Relaxed surfaces of Sc2SbBi (R-3m)

Miller indices refer to the conventional cell with roughly a = 4.2 Å, c = 20.5 Å. A slab's termination, or an adsorbate's site, needn't be the most stable one. Unless it was free, the lattice is the bulk crystal's, which may come from another functional.

A (10-14) slab (3 Bi, 3 Sb and 6 Sc atoms), relaxed in RPBE:
12
Lattice="4.2536 0 0 0 8.5185 0 0 0 20.9838" pbc="T T F"
Bi 2.127 2.127 7.297
Sb 2.127 6.396 7.403
Sc 0 4.311 7.592
Sc 0 8.474 7.632
Sb 0 0 10.492
Sc 2.127 2.085 10.499
Bi 0 4.259 10.492
Sc 2.127 6.433 10.485
Sc 0 0.044 13.352
Sc 0 4.208 13.392
Sb 2.127 2.122 13.581
Bi 2.127 6.391 13.686

A (10-14) slab with O added as an adsorbate (6 Bi, 1 O, 6 Sb and 12 Sc atoms), relaxed in RPBE with the first 16 atoms held:
25
Lattice="8.5072 0 0 0 8.5185 0 0 0 20.9838" pbc="T T F"
Bi 2.127 2.127 6.047
Bi 6.38 2.127 6.047
Sb 2.127 6.396 6.153
Sb 6.38 6.396 6.153
Sc 0 4.311 6.342
Sc 4.254 4.311 6.342
Sc 0 8.474 6.382
Sc 4.254 8.474 6.382
Sb 0 0 9.242
Sb 4.254 0 9.242
Sc 2.127 2.085 9.249
Sc 6.38 2.085 9.249
Bi 0 4.259 9.242
Bi 4.254 4.259 9.242
Sc 2.127 6.433 9.235
Sc 6.38 6.433 9.235
Sc 0.392 0.036 12.076
Sc 3.866 0.038 12.076
Sb 6.383 1.622 12.242
Sc 4.61 4.096 12.213
Sc 8.154 4.098 12.213
Sb 2.128 2.3 12.382
Bi 2.13 6.131 12.446
Bi 6.382 7.045 12.501
O 6.382 4.564 12.925

A (10-14) slab (6 Bi, 6 Sb and 12 Sc atoms), relaxed in RPBE with the first 16 atoms held:
24
Lattice="8.5072 0 0 0 8.5185 0 0 0 20.9838" pbc="T T F"
Bi 2.127 2.127 6.047
Bi 6.38 2.127 6.047
Sb 2.127 6.396 6.153
Sb 6.38 6.396 6.153
Sc 0 4.311 6.342
Sc 4.254 4.311 6.342
Sc 0 8.474 6.382
Sc 4.254 8.474 6.382
Sb 0 0 9.242
Sb 4.254 0 9.242
Sc 2.127 2.085 9.249
Sc 6.38 2.085 9.249
Bi 0 4.259 9.242
Bi 4.254 4.259 9.242
Sc 2.127 6.433 9.235
Sc 6.38 6.433 9.235
Sc 0.01 0.037 12.098
Sc 4.247 0.037 12.098
Sc 4.264 4.199 12.139
Sc 8.501 4.199 12.139
Sb 2.129 2.121 12.326
Sb 6.382 2.104 12.317
Bi 2.129 6.376 12.43
Bi 6.382 6.383 12.439
